Relaxed structures: Pnnm OsSb2(010) on Pnnm RuSb2(010)

1 cell of OsSb2(010) on 1 of RuSb2(010), with [001] along [001]; the film is strained by +0.2% and −0.8% in the plane and +0.1% along its normal. The learned potential PET-MAD placed the film on the substrate, for up to three pairs of terminations. DFT then relaxed up to 6 Å on each side of the interface, with the rest of the substrate held and the rest of the film rigid, and the same atoms of each slab alone.

The interface (7 Os, 7 Ru and 28 Sb atoms), relaxed in r2SCAN+rVV10:
42
Lattice="3.2012 0 0 0 5.9599 0 0 0 60.48" pbc="T T F"
Sb 1.599 4.1 7.412
Ru 0.001 5.875 8.55
Sb 1.603 1.877 9.326
Sb 3.2 4.862 10.854
Ru 1.597 2.97 11.768
Sb 0 1.085 12.721
Sb 1.601 4.065 14.173
Ru 0 0 15.121
Sb 1.601 1.895 16.069
Sb 0 4.875 17.521
Ru 1.601 2.98 18.469
Sb 0 1.085 19.417
Sb 1.601 4.065 20.869
Ru 0 0 21.817
Sb 1.601 1.895 22.765
Sb 0 4.875 24.218
Ru 1.6 2.981 25.164
Sb 3.201 1.086 26.11
Sb 1.599 4.066 27.564
Ru 3.199 0 28.507
Sb 1.598 1.894 29.453
Sb 3.197 4.877 30.909
Os 1.597 2.974 31.857
Sb 3.197 1.073 32.81
Sb 1.598 4.053 34.265
Os 3.198 5.955 35.214
Sb 1.598 1.898 36.163
Sb 3.198 4.873 37.617
Os 1.596 2.976 38.568
Sb 3.196 1.08 39.515
Sb 1.596 4.066 40.97
Os 3.199 0.003 41.921
Sb 1.598 1.898 42.872
Sb 3.198 4.873 44.326
Os 1.596 2.976 45.277
Sb 3.196 1.08 46.224
Sb 1.596 4.066 47.679
Os 3.197 5.946 48.634
Sb 1.598 1.886 49.54
Sb 3.2 4.89 51.115
Os 1.595 2.899 51.835
Sb 3.2 1.175 53.07

The slab of Pnnm RuSb2(010) alone (7 Ru and 14 Sb atoms), relaxed in r2SCAN+rVV10:
21
Lattice="3.2012 0 0 0 5.9599 0 0 0 35.84" pbc="T T F"
Sb 1.599 4.1 6.865
Ru 0.001 5.875 8.004
Sb 1.603 1.877 8.78
Sb 3.2 4.862 10.308
Ru 1.597 2.97 11.222
Sb 0 1.085 12.174
Sb 1.601 4.065 13.626
Ru 0 0 14.574
Sb 1.601 1.895 15.522
Sb 0 4.875 16.975
Ru 1.601 2.98 17.922
Sb 0 1.085 18.87
Sb 1.601 4.065 20.323
Ru 0 0 21.271
Sb 1.601 1.895 22.219
Sb 0 4.875 23.671
Ru 1.601 2.989 24.618
Sb 0 1.108 25.55
Sb 1.6 4.055 27.053
Ru 3.201 0.066 27.828
Sb 1.6 1.856 28.969

The strained slab of Pnnm OsSb2(010) alone (7 Os and 14 Sb atoms), relaxed in r2SCAN+rVV10:
21
Lattice="3.2012 0 0 0 5.9599 0 0 0 35.84" pbc="T T F"
Sb 3.197 4.819 6.806
Os 1.597 3.045 7.992
Sb 3.197 1.067 8.762
Sb 1.597 4.072 10.282
Os 3.197 0.004 11.206
Sb 1.597 1.895 12.159
Sb 3.197 4.87 13.614
Os 1.595 2.973 14.564
Sb 3.195 1.077 15.511
Sb 1.595 4.063 16.966
Os 3.198 0 17.918
Sb 1.597 1.895 18.868
Sb 3.197 4.87 20.323
Os 1.595 2.973 21.273
Sb 3.195 1.077 22.22
Sb 1.595 4.063 23.675
Os 3.196 5.942 24.631
Sb 1.597 1.883 25.536
Sb 3.199 4.887 27.111
Os 1.594 2.896 27.831
Sb 3.199 1.172 29.066
